Relaxed point defects in SnCa3Se4 (Pmmm)

Each is one defect in a periodic cell, named by the atoms that it adds and removes. Nearby atoms may have rearranged, and its site needn't be the most stable one. Unless it was free, the lattice is the bulk crystal's, which may come from another functional.

Sn in place of one Se atom (Ca18Se23Sn7, charge -1, atomic moments summing to 0.6 μB), loosely relaxed in r2SCAN+rVV10:
48
Lattice="0 5.9367 -8.4336 0 -5.9367 -8.4336 -12.5936 0 0" pbc="T T T"
Sn -12.46 0.061 -16.637
Sn -8.527 0.068 -16.633
Sn -10.497 -0.005 -14.691
Se -6.299 0.002 -14.729
Se -2.101 0.002 -14.74
Ca -4.2 0.001 -12.678
Ca -8.32 -0.009 -12.594
Ca -0.079 -0.008 -12.597
Ca -10.492 -2.997 -10.581
Ca -6.282 -3.006 -10.561
Ca -2.112 -3.006 -10.56
Se -10.492 -0.001 -10.592
Se -6.255 -0.006 -10.565
Se -2.133 -0.007 -10.566
Ca -10.492 2.99 -10.572
Ca -6.288 2.994 -10.557
Ca -2.106 2.993 -10.557
Se -8.366 -2.973 -8.474
Se -0.027 -2.969 -8.473
Sn -8.391 0.027 -8.452
Sn -0.009 0.025 -8.454
Se -8.373 2.894 -8.472
Se -0.021 2.901 -8.469
Se -4.196 -2.971 -8.442
Sn -4.198 -0.003 -8.415
Se -4.195 2.96 -8.444
Ca -10.495 -2.882 -6.36
Ca -6.304 -2.979 -6.34
Ca -2.089 -2.977 -6.338
Se -6.313 -0.001 -6.304
Se -2.086 0 -6.301
Ca -10.495 2.866 -6.346
Ca -6.307 2.971 -6.346
Ca -2.085 2.97 -6.343
Se -10.5 -0.005 -6.24
Se -4.198 2.984 -4.254
Se -8.366 -2.958 -4.217
Se -4.197 -2.984 -4.249
Se -0.028 -2.957 -4.212
Ca -8.381 -0.006 -4.175
Ca -4.196 -0.002 -4.247
Ca -0.012 -0.005 -4.17
Se -8.36 2.943 -4.214
Se -0.032 2.943 -4.209
Se -10.488 0.002 -2.173
Se -6.224 -0.008 -2.192
Se -2.164 -0.01 -2.182
Sn -4.197 -0.004 -0.101
